Relaxed point defects in CsGaSb4 (Pnma)

Each is one defect in a periodic cell, named by the atoms that it adds and removes. Nearby atoms may have rearranged, and its site needn't be the most stable one. Unless it was free, the lattice is the bulk crystal's, which may come from another functional.

One Cs vacancy (Cs23Ga24Sb96, charge -1), relaxed in r2SCAN:
143
Lattice="10.9606 -12.7762 0 10.9606 12.7762 0 0 0 18.7039" pbc="T T T"
Sb 10.634 -11.714 0.922
Sb 10.634 -7.45 0.922
Sb 10.629 -3.172 0.909
Sb 10.615 1.113 0.901
Sb 10.616 5.275 0.901
Sb 10.629 9.56 0.908
Cs 7.401 -5.279 1.268
Cs 18.362 -1.112 1.267
Cs 7.381 -0.865 1.257
Cs 18.369 3.192 1.269
Cs 7.38 7.248 1.255
Sb 14.38 -5.329 2.106
Sb 3.419 -1.06 2.105
Sb 14.379 -1.065 2.091
Sb 3.443 3.194 2.106
Sb 14.394 3.194 2.096
Sb 14.378 7.452 2.09
Ga 12.815 -7.471 2.495
Ga 12.806 -3.199 2.488
Ga 1.855 1.082 2.494
Ga 12.8 1.071 2.468
Ga 12.799 5.317 2.468
Ga 12.806 9.586 2.487
Sb 6.387 1.111 4.34
Sb 6.39 5.277 4.341
Sb 6.387 -3.167 4.352
Sb 17.35 -3.217 4.352
Sb 17.348 1.064 4.362
Sb 17.346 5.329 4.361
Sb 9.964 -9.586 4.61
Sb 9.961 -5.324 4.608
Sb 9.965 -1.056 4.608
Sb 20.921 -1.068 4.608
Sb 9.956 3.191 4.602
Sb 9.963 7.44 4.607
Sb 15.455 -1.08 4.736
Sb 15.446 3.193 4.747
Sb 15.452 7.465 4.735
Sb 15.461 -5.352 4.755
Sb 4.497 -1.041 4.755
Sb 4.466 3.192 4.764
Sb 11.863 -11.713 4.989
Sb 11.861 -7.451 4.989
Sb 11.859 -3.187 4.987
Sb 11.872 1.073 4.978
Sb 11.87 5.319 4.978
Sb 11.857 9.578 4.985
Ga 7.325 1.076 6.842
Ga 7.326 5.311 6.843
Ga 7.335 -7.451 6.857
Ga 7.334 -3.187 6.852
Ga 18.295 -3.2 6.852
Ga 18.295 1.062 6.859
Sb 8.905 -9.583 7.259
Sb 8.904 -5.32 7.26
Sb 8.901 -1.053 7.257
Sb 19.867 -1.068 7.261
Sb 8.915 3.193 7.268
Sb 8.901 7.442 7.256
Cs 12.892 -9.582 8.075
Cs 12.894 -5.32 8.069
Cs 1.932 -1.069 8.07
Cs 12.885 -1.063 8.067
Cs 12.881 3.195 8.067
Cs 12.885 7.451 8.066
Sb 5.159 -3.193 8.434
Sb 16.121 -3.196 8.434
Sb 5.156 1.063 8.433
Sb 16.119 1.063 8.434
Sb 5.156 5.323 8.432
Sb 16.119 5.324 8.432
Sb 5.798 -5.323 10.26
Sb 16.754 -5.325 10.262
Sb 5.794 -1.064 10.264
Sb 16.758 -1.065 10.261
Sb 5.792 3.194 10.26
Sb 16.758 3.195 10.258
Cs 9.024 -7.453 10.619
Cs 9.024 -3.188 10.618
Cs 9.018 1.064 10.618
Cs 19.984 1.064 10.618
Cs 9.019 5.322 10.618
Cs 9.024 9.576 10.618
Sb 13.004 -7.452 11.442
Sb 13.009 -3.193 11.441
Sb 2.043 1.062 11.443
Sb 13.011 1.064 11.434
Sb 13.012 5.323 11.435
Sb 13.008 9.58 11.441
Ga 14.582 -5.323 11.841
Ga 3.622 -1.067 11.84
Ga 14.585 -1.064 11.837
Ga 3.619 3.193 11.836
Ga 14.584 3.193 11.835
Ga 14.585 7.451 11.838
Sb 10.047 -9.584 13.718
Sb 10.048 -5.322 13.717
Sb 10.053 -1.065 13.711
Sb 10.05 3.192 13.701
Sb 10.053 7.452 13.71
Sb 10.047 11.71 13.718
Sb 6.48 1.062 13.931
Sb 6.484 5.324 13.928
Sb 6.47 -7.451 13.956
Sb 6.472 -3.186 13.96
Sb 17.433 -3.2 13.96
Sb 17.431 1.063 13.955
Sb 11.949 -7.45 14.096
Sb 11.953 -3.191 14.094
Sb 0.99 1.067 14.097
Sb 11.953 1.07 14.087
Sb 11.951 5.323 14.087
Sb 11.952 9.586 14.094
Sb 4.572 -5.322 14.337
Sb 15.534 -5.337 14.336
Sb 4.57 -1.059 14.337
Sb 15.531 -1.071 14.336
Sb 4.583 3.191 14.322
Sb 15.53 3.19 14.335
Ga 9.103 -9.582 16.218
Ga 9.102 -5.309 16.218
Ga 20.062 -1.078 16.219
Ga 9.096 -1.033 16.208
Ga 9.107 3.193 16.207
Ga 9.095 7.421 16.207
Sb 7.531 -7.446 16.608
Sb 7.53 -3.174 16.612
Sb 18.491 -3.214 16.612
Sb 7.513 1.09 16.591
Sb 18.49 1.058 16.608
Sb 7.514 5.296 16.59
Cs 3.544 -3.189 17.441
Cs 14.506 -3.196 17.441
Cs 14.507 1.065 17.441
Cs 14.506 5.325 17.44
Cs 14.578 -7.484 17.483
Cs 3.616 1.099 17.484
Sb 11.274 -9.582 17.798
Sb 11.276 -5.32 17.798
Sb 11.267 -1.04 17.794
Sb 11.295 3.194 17.756
Sb 11.267 7.428 17.794
Sb 11.275 11.708 17.798
